Relaxed crystal structures

RbBiSe2 (R-3m), relaxed in PBE:
{"group": "R-3m", "cell": {"a": 4.354, "c": 24.17}, "sites": [["Rb", "3a", 0, 0, 0], ["Bi", "3b", 0, 0, 0.5], ["Se", "6c", 0, 0, 0.2344]]}

Rb2Hg3Se4 (Ibam), relaxed in PBE:
{"group": "Ibam", "cell": {"a": 6.69, "b": 11.962, "c": 14.763}, "sites": [["Rb", "8j", 0.2767, 0.3801, 0], ["Hg", "4b", 0.5, 0, 0.25], ["Hg", "8g", 0, 0.1612, 0.25], ["Se", "16k", 0.2748, 0.1311, 0.1366]]}

Rb2TiSe3 (Cmcm), relaxed in PBE:
{"group": "Cmcm", "cell": {"a": 12.749, "b": 9.133, "c": 6.868}, "sites": [["Rb", "8g", 0.1563, 0.1652, 0.25], ["Ti", "4c", 0, 0.5829, 0.25], ["Se", "4c", 0, 0.8412, 0.25], ["Se", "8e", 0.365, 0, 0]]}

Rb2ZrSe3 (Cmc21), relaxed in PBE:
{"group": "Cmc2_1", "cell": {"a": 13.128, "b": 9.134, "c": 7.21}, "sites": [["Rb", "8b", 0.3411, 0.1629, 0.24], ["Zr", "4a", 0, 0.0856, 0.2656], ["Se", "4a", 0, 0.3561, 0.3017], ["Se", "8b", 0.1383, 0.0128, 0.0058]]}

Rb2HfSe3 (Cmc21), relaxed in PBE:
{"group": "Cmc2_1", "cell": {"a": 13.094, "b": 9.131, "c": 7.173}, "sites": [["Rb", "8b", 0.3419, 0.1622, 0.241], ["Hf", "4a", 0, 0.084, 0.2653], ["Se", "4a", 0, 0.3536, 0.299], ["Se", "8b", 0.1377, 0.0125, 0.0063]]}

Rb3VSe4 (I-43m), relaxed in PBE:
{"group": "I-43m", "cell": {"a": 8.352}, "sites": [["Rb", "6b", 0, 0.5, 0.5], ["V", "2a", 0, 0, 0], ["Se", "8c", 0.1594, 0.1594, 0.1594]]}

Rb3NbSe4 (P-421c), relaxed in PBE:
{"group": "P-42_1c", "cell": {"a": 8.365, "c": 8.698}, "sites": [["Rb", "2a", 0, 0, 0], ["Rb", "4d", 0, 0.5, 0.0967], ["Nb", "2b", 0, 0, 0.5], ["Se", "8e", 0.137, 0.1948, 0.3412]]}

Rb2WSe4 (C2/m), relaxed in PBE:
{"group": "C2/m", "cell": {"a": 13.691, "b": 7.352, "c": 11.466, "beta": 104.12}, "sites": [["Rb", "4i", 0.6354, 0, 0.3902], ["Rb", "4i", 0.8861, 0, 0.1531], ["W", "4i", 0.1993, 0, 0.2387], ["Se", "4i", 0.3751, 0, 0.3022], ["Se", "4i", 0.126, 0, 0.4044], ["Se", "8j", 0.144, 0.256, 0.1214]]}

RbInSe2 (I4/mcm), relaxed in PBE:
{"group": "I4/mcm", "cell": {"a": 8.529, "c": 7.113}, "sites": [["Rb", "4a", 0, 0, 0.25], ["In", "4b", 0, 0.5, 0.25], ["Se", "8h", 0.1632, 0.6632, 0]]}
